Relaxed structures from a DFT study of these cases:
- Ge on Zn's site with added H near the interface of amorphous HfO2 on amorphous InGaZn4O7
- Ge on Zn's site near the interface of amorphous HfO2 on amorphous InGaZn4O7

They can include metastable forms and reference structures, such as a clean host or a free molecule. Learned potentials proposed many of the starting structures, and made any amorphous part.

A periodic cell (Ga11GeHHf40In11O157Zn43, net moment 1 μB), relaxed in r2SCAN:
264
Lattice="11 0 0 0 11 0 0 0 26.5684" pbc="T T T"
O 4.386 8.602 0.12
O 10.94 7.102 0.548
O 2.946 6.457 0.647
In 1.462 2.51 0.848
O 6.759 8.959 0.916
O 9.702 9.48 0.872
Zn 0.125 10.786 1.048
Zn 7.321 7.097 1.11
O 6.158 5.537 1.307
Zn 5.881 1.784 1.445
Zn 2.852 8.357 1.432
O 1.865 9.968 1.367
O 1.278 4.473 1.468
O 5.156 10.968 1.514
In 7.976 10.498 1.595
O 10.839 1.565 2.014
Zn 4.409 5.994 1.97
Zn 3.306 0.046 2.139
Zn 10.143 7.908 2.174
O 7.781 1.438 2.297
O 2.606 1.841 2.475
Zn 5.518 9.131 2.507
O 5.37 3.236 2.58
O 8.882 4.126 2.652
Zn 6.904 4.351 2.688
Ga 9.279 2.362 2.76
O 8.397 7.249 2.778
O 4.211 7.793 2.855
Zn 1.442 5.169 3.217
O 3.426 5.411 3.601
O 0.082 6.503 3.637
O 7.017 9.952 3.578
Zn 0.962 1.829 3.716
In 3.708 3.204 3.745
O 10.231 9.174 3.893
O 3.958 10.563 3.999
In 9.02 5.698 4.113
Zn 5.755 0.226 4.389
O 1.685 3.52 4.43
Zn 8.174 8.674 4.442
O 9.935 1.882 4.501
O 7.072 4.864 4.609
Ga 3.59 7.041 4.585
O 2.16 8.349 4.551
Zn 10.101 10.945 4.683
Ga 0.374 7.953 4.751
O 4.996 2.048 5.038
O 1.242 0.291 5.096
Ga 2.708 10.021 5.168
Zn 6.345 3.348 5.468
O 8.239 7.185 5.663
O 5.022 7.382 5.688
Zn 1.026 4.677 5.906
O 10.028 4.956 5.866
Zn 9.539 3.057 6.098
Zn 6.497 6.137 6.064
O 8.849 10.4 6.067
O 2.355 6.087 6.244
O 5.966 10.832 6.396
Ga 1.15 1.34 6.647
O 0.055 7.935 6.559
O 7.746 2.411 6.729
Zn 5.322 8.97 6.742
Zn 4.633 1.298 6.773
Ga 7.652 0.498 6.929
O 0.433 2.991 6.93
O 5.36 4.515 6.872
O 3.246 9.466 6.892
In 9.445 6.552 7.311
Zn 10.149 9.574 7.29
O 2.813 1.11 7.435
Zn 3.696 5.279 7.437
Zn 1.96 7.643 7.52
O 0.062 0.297 7.722
O 7.654 5.504 7.999
In 6.602 3.633 8.398
O 6.281 8.318 8.361
O 5.207 2.026 8.503
Ga 2.631 10.431 8.482
O 7.684 0.263 8.75
Zn 0.637 3.904 8.703
O 9.289 8.404 8.675
O 10.754 5.652 8.766
O 3.481 6.834 8.815
O 1.393 9.065 8.819
O 2.602 4.114 8.862
Zn 3.295 2.328 9.206
Ga 0.239 0.936 9.45
Zn 4.569 8.327 9.455
Zn 5.73 0.541 9.589
In 6.724 6.445 9.606
O 4.184 10.244 9.595
O 10.704 2.616 9.831
In 7.588 9.339 9.797
O 2.028 0.718 9.888
O 5.35 4.879 10.06
In 10.757 8.908 10.14
Zn 8.245 1.348 10.434
O 7.372 3.117 10.417
In 3.319 5.442 10.417
O 10.135 10.884 10.424
Ga 10.28 5.892 10.492
H 2.702 8.154 10.588
O 8.438 6.127 10.892
O 5.969 7.952 10.878
O 6.866 0.001 11.101
O 4.037 2.124 11.061
O 0.466 7.219 11.172
Zn 5.586 3.333 11.367
O 8.881 8.873 11.464
In 3.38 0.009 11.552
Zn 8.402 4.263 11.648
O 10.42 4.557 11.749
Zn 10.764 2.619 11.786
Ge 2.067 7.959 11.979
O 2.25 4.647 12.069
O 1.714 9.735 12.163
Zn 9.4 10.621 12.241
O 9.076 1.605 12.3
O 3.687 6.859 12.311
Zn 2.711 2.707 12.399
Zn 8.315 7.378 12.549
Ga 5.18 7.962 12.63
O 4.741 9.756 12.617
O 1.01 1.847 13.019
Zn 6.411 10.79 12.97
Zn 0.532 5.479 13.108
O 5.164 4.016 13.167
O 6.573 7.04 13.45
O 3.708 0.954 13.494
O 8.2 4.12 13.582
Zn 3.522 5.16 13.598
O 1.464 7.327 13.565
O 6.552 1.626 13.803
O 9.624 6.663 13.843
Zn 1.046 10.93 13.8
Ga 8.284 2.283 13.878
O 10.224 10.01 13.86
Zn 6.493 5.089 13.997
Zn 10.747 8.175 14.308
O 7.216 9.599 14.304
O 2.969 3.253 14.381
Zn 4.096 10.297 14.63
Hf 4.817 2.262 14.678
O 10.964 4.337 14.668
O 4.551 8.269 14.763
Hf 1.166 2.764 15.016
O 2.183 9.798 14.996
O 9.329 1.53 15.194
Hf 9.288 5.299 15.37
O 3.071 5.811 15.407
Hf 2.592 7.777 15.45
Hf 8.791 10.316 15.403
O 7.282 5.911 15.632
Hf 6.54 7.864 15.557
O 0.991 0.953 15.691
O 4.801 0.72 16.039
O 5.121 3.812 16.016
O 0.64 7.71 16.044
O 8.519 8.335 16.126
O 8.232 3.771 16.232
O 10.386 9.917 16.546
O 7.591 0.433 16.586
O 1.87 3.39 16.83
Hf 1.383 10.371 16.949
O 5.354 6.561 17.008
Hf 3.42 4.709 17.105
O 5.914 9.098 17.052
Hf 8.771 2.077 17.224
O 9.799 6.01 17.174
O 2.891 8.773 17.215
Hf 6.614 4.702 17.384
Hf 10.196 8.009 17.478
Hf 5.869 0.081 17.689
O 2.039 0.776 18.147
O 10.248 3.498 18.082
Hf 4.486 7.924 18.211
O 10.194 0.981 18.262
O 7.253 2.841 18.317
O 2.994 6.252 18.345
Hf 0.927 2.349 18.539
O 4.891 4.263 18.493
O 0.423 9.381 18.626
O 7.66 5.803 18.751
O 8.813 8.655 18.912
O 7.485 0.265 19.043
O 4.707 9.899 18.962
O 5.107 1.499 19.225
Hf 9.547 5.115 19.203
O 2.304 3.816 19.264
O 0.29 6.851 19.298
Hf 9.356 10.608 19.583
O 5.64 7.432 19.837
Hf 4.186 3.235 20.091
Hf 1.83 5.675 20.116
Hf 7.198 1.986 20.329
Hf 7.673 7.709 20.295
O 8.639 3.64 20.379
Hf 1.083 8.78 20.398
O 0.618 2 20.52
O 2.395 10.319 20.597
Hf 4.354 10.976 20.57
O 10.936 4.681 20.739
O 2.746 7.572 20.653
O 8.985 1.132 20.836
O 8.974 6.408 20.936
O 5.894 3.422 21.11
O 10.873 10.341 21.051
O 3.335 1.677 21.193
O 3.579 5.006 21.207
O 8.35 9.515 21.279
O 6.158 0.522 21.446
Hf 10.003 2.749 21.579
Hf 4.694 7.364 21.682
Hf 1.579 0.733 21.862
O 4.713 9.437 21.888
O 10.957 7.97 22.058
O 6.714 7.979 22.16
O 1.402 5.919 22.318
Hf 10.201 5.903 22.493
O 5.752 5.877 22.648
O 7.856 2.533 22.661
Hf 6.592 10.032 22.723
O 10.825 1.148 22.947
O 1.719 3.212 22.933
Hf 9.903 9.859 22.866
Hf 6.538 4.059 22.981
O 1.592 9.716 23.027
Hf 2.936 4.642 23.145
O 10.298 3.944 23.209
O 8.274 5.479 23.445
O 3.578 7.295 23.373
Hf 1.545 7.696 23.463
O 4.618 3.467 23.628
O 8.289 10.88 23.552
O 2.353 0.971 23.803
O 8.847 8.25 23.773
Hf 7.105 7.071 24.099
O 5.727 0.583 24.229
Hf 0.529 2.454 24.497
O 10.954 6.715 24.473
O 6.067 8.885 24.503
Hf 7.751 1.489 24.662
O 2.448 5.665 24.843
O 10.757 9.686 24.768
Hf 4.059 1.87 24.858
Zn 9.133 4.13 24.908
O 7.178 3.563 24.974
Hf 1.833 10.414 25.046
O 9.537 2.087 25.109
O 5.596 6.098 25.25
O 2.127 8.386 25.29
Hf 3.907 7.14 25.475
O 2.395 2.912 25.578
O 10.98 4.098 25.737
Hf 9.842 8.093 25.652
O 3.667 0.017 25.765
O 8.177 7 25.912
O 0.803 0.889 26.05
Hf 5.559 10.171 26.068
O 7.295 0.362 26.309
Zn 5.903 4.384 26.272
O 5.11 2.584 26.378
Hf 1.087 5.637 26.402

A periodic cell (Ga11GeHHf40In11O157Zn43, charge +1), relaxed in r2SCAN:
264
Lattice="11 0 0 0 11 0 0 0 26.5684" pbc="T T T"
O 4.413 8.612 0.08
O 2.966 6.464 0.62
O 10.959 7.12 0.56
In 1.461 2.545 0.849
O 6.773 8.975 0.906
O 9.708 9.492 0.909
Zn 0.114 10.816 1.039
Zn 7.314 7.107 1.099
O 6.152 5.547 1.314
O 1.873 9.994 1.292
Zn 2.853 8.378 1.351
Zn 5.855 1.806 1.467
O 1.297 4.506 1.474
O 5.157 10.98 1.517
In 7.975 10.52 1.593
O 10.82 1.591 2.016
Zn 4.384 5.971 1.951
Zn 3.299 0.06 2.124
Zn 10.135 7.906 2.19
O 7.748 1.451 2.305
O 2.581 1.847 2.485
Zn 5.522 9.157 2.469
O 5.316 3.266 2.595
O 8.846 4.123 2.667
Zn 6.87 4.354 2.702
Ga 9.253 2.361 2.769
O 8.381 7.245 2.782
O 4.215 7.816 2.797
Zn 1.414 5.181 3.24
O 3.397 5.449 3.623
O 7.007 9.957 3.587
Zn 0.928 1.83 3.72
O 0.046 6.498 3.663
In 3.666 3.215 3.766
O 10.204 9.162 3.937
O 3.918 10.541 3.993
In 8.978 5.69 4.122
Zn 5.713 0.193 4.404
O 1.652 3.525 4.447
Zn 8.141 8.644 4.419
O 9.888 1.857 4.51
Ga 3.632 7.12 4.492
O 7.025 4.846 4.631
O 2.138 8.325 4.569
Zn 10.05 10.924 4.736
Ga 0.345 7.932 4.792
O 4.951 2.025 5.042
O 1.21 0.288 5.087
Ga 2.666 10.016 5.171
Zn 6.287 3.332 5.478
O 8.183 7.177 5.663
O 4.982 7.386 5.695
O 9.948 4.918 5.86
Zn 0.939 4.645 5.951
Zn 9.464 3.027 6.104
Zn 6.438 6.113 6.087
O 8.836 10.415 6.162
O 2.209 6.023 6.408
O 5.92 10.815 6.411
O 10.991 7.913 6.587
Ga 1.11 1.313 6.651
Zn 4.584 1.276 6.782
O 7.677 2.387 6.767
Zn 5.253 8.958 6.793
O 0.352 2.936 6.933
O 5.266 4.477 6.871
O 3.192 9.486 6.896
Ga 7.592 0.474 6.983
In 9.369 6.54 7.31
O 2.77 1.126 7.44
Zn 10.093 9.517 7.394
Zn 3.626 5.259 7.485
Zn 1.87 7.575 7.605
O 0.136 0.175 7.736
O 7.534 5.505 7.972
In 6.507 3.623 8.416
O 6.235 8.325 8.393
O 5.141 2.003 8.521
Ga 2.538 10.407 8.478
Zn 0.573 3.84 8.725
O 10.599 5.523 8.7
O 7.585 0.219 8.808
O 9.285 8.335 8.771
O 2.525 4.114 8.937
O 3.51 6.851 8.88
O 1.386 8.98 8.913
Zn 3.227 2.318 9.188
Ga 0.155 0.842 9.46
Zn 4.535 8.381 9.541
Zn 5.67 0.511 9.603
In 6.592 6.44 9.586
O 4.109 10.271 9.58
O 10.62 2.523 9.789
O 1.958 0.712 9.879
In 7.593 9.3 9.854
O 5.284 4.818 10.016
In 10.805 8.826 10.348
O 7.272 3.027 10.413
Ga 10.055 5.796 10.399
O 10.002 10.81 10.391
Zn 8.162 1.274 10.497
In 3.258 5.47 10.473
H 2.25 7.63 10.696
O 8.237 6.027 10.883
O 5.996 7.981 10.911
O 3.933 2.127 11.083
O 6.706 10.955 11.181
O 0.078 7.007 11.279
Zn 5.51 3.323 11.371
In 3.268 0.041 11.529
O 8.812 8.86 11.534
Zn 8.286 4.166 11.645
O 10.261 4.423 11.644
Zn 10.71 2.548 11.752
O 1.413 9.751 11.966
O 2.109 4.65 12.087
Ge 2.362 8.172 12.1
O 3.895 9.11 12.206
O 9.04 1.557 12.336
Zn 2.558 2.776 12.263
O 3.886 6.538 12.287
Zn 9.337 10.586 12.273
Zn 8.368 7.288 12.522
Ga 5.2 7.796 12.637
O 1.016 1.74 12.936
Zn 0.397 5.55 12.872
Zn 6.31 10.956 13.074
O 5.192 3.955 13.193
O 4.348 0.542 13.358
O 6.649 7.013 13.48
O 1.626 7.424 13.537
O 8.228 4.137 13.593
Zn 3.5 5.07 13.587
O 9.7 6.636 13.832
Zn 0.985 10.857 13.761
O 10.193 9.97 13.88
O 6.685 1.71 13.979
Ga 8.399 2.323 13.96
Zn 6.508 5.064 14.018
O 3.015 2.958 14.238
Zn 10.823 8.151 14.253
O 7.15 9.668 14.302
O 10.983 4.28 14.568
O 4.605 8.283 14.649
Hf 4.905 2.277 14.713
O 2.221 9.784 14.924
Zn 4.146 10.26 14.852
Hf 1.173 2.707 14.97
O 9.446 1.54 15.245
Hf 9.342 5.248 15.328
O 3.069 5.735 15.388
Hf 2.638 7.722 15.419
Hf 8.788 10.298 15.417
Hf 6.578 7.854 15.545
O 1.026 0.896 15.627
O 7.328 5.898 15.643
O 5.138 3.811 16.02
O 0.699 7.739 16.019
O 4.78 0.753 16.102
O 8.524 8.342 16.101
O 8.259 3.744 16.221
O 7.613 0.46 16.584
O 10.392 9.912 16.581
O 1.912 3.344 16.747
Hf 1.409 10.332 16.904
O 5.372 6.601 16.962
O 5.92 9.13 17.016
Hf 3.423 4.697 17.142
O 9.838 5.999 17.113
O 2.984 8.809 17.127
Hf 8.806 2.074 17.253
Hf 6.668 4.72 17.384
Hf 10.243 7.983 17.475
Hf 5.899 0.104 17.705
O 2.051 0.745 18.105
O 10.296 3.499 18.076
Hf 4.524 7.951 18.192
O 10.239 0.978 18.278
O 7.298 2.89 18.339
O 3.005 6.295 18.313
Hf 0.966 2.329 18.512
O 4.935 4.307 18.489
O 0.557 9.287 18.598
O 7.717 5.844 18.73
O 8.871 8.668 18.904
O 7.524 0.319 19.042
O 4.752 9.915 18.976
O 5.139 1.524 19.221
O 2.356 3.851 19.163
Hf 9.613 5.136 19.178
O 0.25 6.754 19.218
Hf 9.365 10.63 19.599
O 5.67 7.438 19.822
Hf 4.225 3.261 20.081
Hf 1.841 5.689 20.093
Hf 7.712 7.707 20.273
Hf 7.245 2.035 20.354
O 8.689 3.672 20.395
Hf 1.147 8.848 20.421
O 0.679 2.023 20.499
Hf 4.405 0.012 20.579
O 2.76 7.577 20.644
O 2.444 10.362 20.634
O 10.986 4.68 20.737
O 9.028 1.168 20.844
O 9.007 6.415 20.933
O 10.904 10.375 21.036
O 5.92 3.464 21.105
O 3.382 1.715 21.196
O 3.562 4.979 21.198
O 8.38 9.537 21.27
O 6.204 0.547 21.445
Hf 10.068 2.781 21.564
Hf 4.73 7.394 21.675
Hf 1.621 0.789 21.885
O 4.762 9.458 21.879
O 10.992 7.98 22.04
O 6.758 7.985 22.142
O 1.42 5.925 22.317
Hf 10.218 5.923 22.494
O 5.757 5.902 22.64
O 7.845 2.55 22.658
Hf 6.654 10.037 22.699
O 10.849 1.164 22.946
O 1.709 3.171 22.898
Hf 9.963 9.88 22.875
Hf 6.545 4.085 22.991
O 1.558 9.736 23.041
Hf 2.918 4.614 23.128
O 10.314 3.966 23.211
O 8.288 5.494 23.446
O 3.604 7.356 23.364
Hf 1.569 7.701 23.461
O 8.33 10.897 23.544
O 4.622 3.483 23.627
O 2.388 0.969 23.823
O 8.89 8.263 23.766
Hf 7.14 7.095 24.094
O 5.746 0.612 24.234
Hf 0.527 2.465 24.509
O 10.976 6.733 24.48
O 6.115 8.914 24.483
Hf 7.764 1.502 24.646
O 2.461 5.686 24.811
O 10.761 9.728 24.808
Hf 4.079 1.887 24.869
Zn 9.142 4.147 24.908
O 7.19 3.576 24.977
O 9.549 2.107 25.11
Hf 1.849 10.426 25.077
O 5.632 6.112 25.241
O 2.135 8.393 25.295
Hf 3.937 7.142 25.444
O 2.4 2.945 25.565
O 10.989 4.118 25.744
Hf 9.864 8.114 25.661
O 3.69 0.038 25.78
O 8.195 7.028 25.915
Hf 5.584 10.191 26.045
O 0.817 0.923 26.062
O 7.316 0.373 26.301
Zn 5.922 4.399 26.27
O 5.114 2.61 26.396
Hf 1.103 5.66 26.388

A periodic cell (Ga11GeHHf40In11O157Zn43, charge +1), relaxed in r2SCAN:
264
Lattice="11 0 0 0 11 0 0 0 26.5684" pbc="T T T"
O 4.401 8.615 0.09
O 2.949 6.475 0.626
O 10.952 7.127 0.571
In 1.466 2.552 0.83
O 6.773 8.982 0.894
O 9.7 9.504 0.906
Zn 0.112 10.822 1.03
Zn 7.313 7.116 1.099
O 6.148 5.559 1.313
Zn 2.831 8.386 1.345
Zn 5.864 1.809 1.446
O 1.852 9.995 1.355
O 1.297 4.508 1.47
O 5.149 10.988 1.523
In 7.971 10.534 1.584
Zn 4.384 5.998 1.939
O 10.83 1.602 2.006
Zn 3.292 0.067 2.13
Zn 10.139 7.932 2.186
O 7.763 1.466 2.306
O 2.589 1.867 2.471
Zn 5.521 9.166 2.452
O 5.348 3.265 2.593
Ga 9.268 2.389 2.743
O 8.864 4.151 2.657
Zn 6.888 4.373 2.688
O 8.387 7.266 2.783
O 4.212 7.836 2.792
Zn 1.427 5.199 3.223
O 3.406 5.467 3.617
O 7.002 9.971 3.568
Zn 0.946 1.853 3.705
In 3.681 3.234 3.738
O 0.061 6.511 3.675
O 10.216 9.18 3.926
O 3.913 10.58 4.007
In 8.997 5.712 4.119
Zn 5.716 0.223 4.374
O 1.67 3.542 4.44
Zn 8.139 8.664 4.399
O 9.916 1.904 4.488
Ga 3.638 7.145 4.479
O 7.045 4.886 4.614
O 2.15 8.351 4.574
Zn 10.064 10.968 4.655
Ga 0.362 7.958 4.784
O 4.959 2.068 5.034
O 1.21 0.307 5.091
Ga 2.673 10.04 5.185
Zn 6.294 3.376 5.459
O 8.203 7.208 5.664
O 4.984 7.413 5.682
Zn 0.962 4.66 5.925
O 9.969 4.954 5.881
Zn 9.484 3.054 6.087
Zn 6.46 6.164 6.059
O 8.81 10.496 6.06
O 2.209 6.05 6.4
O 5.916 10.841 6.377
O 0.001 7.975 6.585
Ga 1.117 1.331 6.651
O 7.691 2.44 6.733
Zn 4.585 1.299 6.757
Zn 5.253 8.991 6.774
Ga 7.576 0.53 6.937
O 0.364 2.962 6.939
O 5.332 4.557 6.869
O 3.203 9.504 6.91
Zn 10.04 9.598 7.249
In 9.401 6.568 7.309
O 2.78 1.132 7.435
Zn 3.661 5.298 7.431
Zn 1.852 7.575 7.63
O 0.118 0.222 7.755
O 7.627 5.523 8.014
In 6.561 3.659 8.402
O 6.207 8.318 8.368
O 5.182 2.046 8.469
Ga 2.577 10.428 8.498
O 9.19 8.441 8.644
O 7.602 0.272 8.746
Zn 0.626 3.945 8.685
O 10.751 5.701 8.748
O 2.584 4.105 8.867
O 3.477 6.833 8.884
O 1.431 8.999 8.952
Zn 3.266 2.32 9.195
Ga 0.224 0.985 9.448
Zn 4.518 8.337 9.517
Zn 5.659 0.618 9.644
In 6.699 6.462 9.621
O 4.143 10.25 9.615
O 10.71 2.666 9.821
In 7.485 9.378 9.807
O 2.005 0.739 9.883
O 5.37 4.843 10.024
In 10.64 9.02 10.077
Zn 8.248 1.33 10.44
O 7.392 3.108 10.391
In 3.329 5.395 10.415
O 10.025 10.993 10.38
Ga 10.249 5.927 10.471
O 8.417 6.122 10.885
O 5.998 7.993 10.885
O 4.064 2.11 11.024
O 6.807 0.056 11.116
O 0.223 7.363 11.184
Zn 5.616 3.313 11.375
O 8.82 8.958 11.44
Zn 8.437 4.243 11.627
In 3.346 10.975 11.562
O 10.466 4.595 11.718
Zn 10.781 2.651 11.787
Ge 1.885 8.019 11.797
O 1.531 9.798 11.987
O 2.32 4.65 12.104
O 9.097 1.629 12.315
H 3.438 6.897 12.276
Zn 9.417 10.655 12.264
Zn 2.753 2.677 12.393
O 4.291 6.436 12.42
Zn 8.457 7.41 12.53
O 4.74 9.721 12.611
Ga 5.36 7.987 12.712
O 1.038 1.837 12.98
Zn 6.412 10.802 12.995
Zn 0.581 5.475 13.115
O 5.279 3.896 13.212
O 3.777 0.939 13.452
O 6.77 7.061 13.471
O 1.527 7.305 13.503
O 8.255 4.111 13.556
Zn 3.621 5 13.72
O 9.705 6.642 13.838
Zn 1.032 10.914 13.772
O 6.621 1.582 13.883
Ga 8.33 2.282 13.917
Zn 6.562 5.111 13.933
O 10.226 9.98 13.864
Zn 10.813 8.157 14.317
O 7.23 9.61 14.326
O 2.996 3.185 14.38
O 10.989 4.292 14.637
Zn 4.128 10.269 14.615
Hf 4.868 2.225 14.703
O 4.631 8.198 14.704
O 2.222 9.754 14.886
Hf 1.181 2.717 15.011
O 9.392 1.511 15.213
Hf 9.316 5.263 15.34
O 3.072 5.762 15.446
Hf 2.645 7.736 15.364
Hf 8.825 10.291 15.433
O 1.042 0.887 15.639
O 7.304 5.871 15.627
Hf 6.608 7.836 15.583
O 4.811 0.654 16.032
O 0.712 7.718 16.039
O 5.1 3.768 16.053
O 8.567 8.31 16.129
O 8.242 3.732 16.2
O 7.625 0.417 16.61
O 10.431 9.895 16.582
O 1.87 3.337 16.82
Hf 1.444 10.302 16.903
O 5.396 6.552 17.007
O 9.83 5.978 17.124
O 2.991 8.759 17.103
O 5.966 9.079 17.071
Hf 8.794 2.069 17.231
Hf 3.405 4.674 17.164
Hf 6.632 4.691 17.375
Hf 10.272 7.957 17.493
Hf 5.882 0.057 17.692
O 2.032 0.725 18.121
O 10.266 3.476 18.082
Hf 4.512 7.909 18.194
O 10.199 0.958 18.284
O 7.277 2.843 18.32
O 3.012 6.262 18.375
Hf 0.936 2.304 18.533
O 4.917 4.281 18.513
O 0.608 9.248 18.588
O 7.7 5.809 18.726
O 8.895 8.644 18.928
O 4.697 9.894 18.959
O 7.469 0.256 19.07
O 5.117 1.504 19.221
O 2.327 3.822 19.218
Hf 9.586 5.114 19.185
O 0.235 6.724 19.232
Hf 9.324 10.617 19.604
O 5.657 7.426 19.836
Hf 4.202 3.243 20.098
Hf 1.824 5.667 20.119
Hf 7.208 2.007 20.334
Hf 7.696 7.697 20.278
O 8.653 3.645 20.389
Hf 1.13 8.835 20.432
O 0.63 2.005 20.516
O 2.421 10.35 20.647
Hf 4.382 10.991 20.57
O 2.729 7.559 20.692
O 10.944 4.665 20.765
O 8.985 1.146 20.854
O 8.976 6.394 20.942
O 10.872 10.353 21.031
O 5.907 3.437 21.117
O 3.358 1.694 21.195
O 3.555 4.968 21.229
O 8.35 9.522 21.282
O 6.171 0.541 21.46
Hf 10.015 2.763 21.582
Hf 4.713 7.369 21.683
Hf 1.597 0.784 21.884
O 4.751 9.437 21.869
O 10.97 7.953 22.049
O 6.742 7.965 22.153
O 1.401 5.896 22.338
Hf 10.199 5.905 22.494
O 7.856 2.545 22.677
O 5.748 5.885 22.661
Hf 6.635 10.021 22.694
O 1.685 3.143 22.888
Hf 9.947 9.868 22.88
O 10.826 1.14 22.963
Hf 6.531 4.068 22.992
O 1.518 9.72 23.036
Hf 2.894 4.583 23.148
O 10.296 3.945 23.232
O 3.598 7.363 23.377
O 8.278 5.483 23.458
Hf 1.559 7.682 23.46
O 4.609 3.465 23.626
O 8.31 10.882 23.554
O 2.395 0.947 23.807
O 8.877 8.253 23.776
Hf 7.125 7.083 24.099
O 5.728 0.609 24.247
Hf 0.498 2.464 24.508
O 10.969 6.725 24.497
O 6.098 8.908 24.488
Hf 7.756 1.496 24.644
O 2.454 5.687 24.817
O 10.741 9.729 24.817
Hf 4.067 1.87 24.866
Zn 9.12 4.146 24.924
O 7.167 3.567 24.985
O 9.531 2.101 25.137
Hf 1.828 10.421 25.054
O 5.617 6.114 25.255
O 2.12 8.395 25.295
Hf 3.926 7.148 25.447
O 2.38 2.95 25.532
Hf 9.852 8.109 25.663
O 3.666 0.03 25.791
O 10.973 4.116 25.758
O 8.189 7.015 25.92
Hf 5.568 10.191 26.043
O 0.816 0.921 26.057
O 7.287 0.393 26.314
Zn 5.898 4.398 26.272
O 5.073 2.619 26.404
Hf 1.087 5.667 26.384
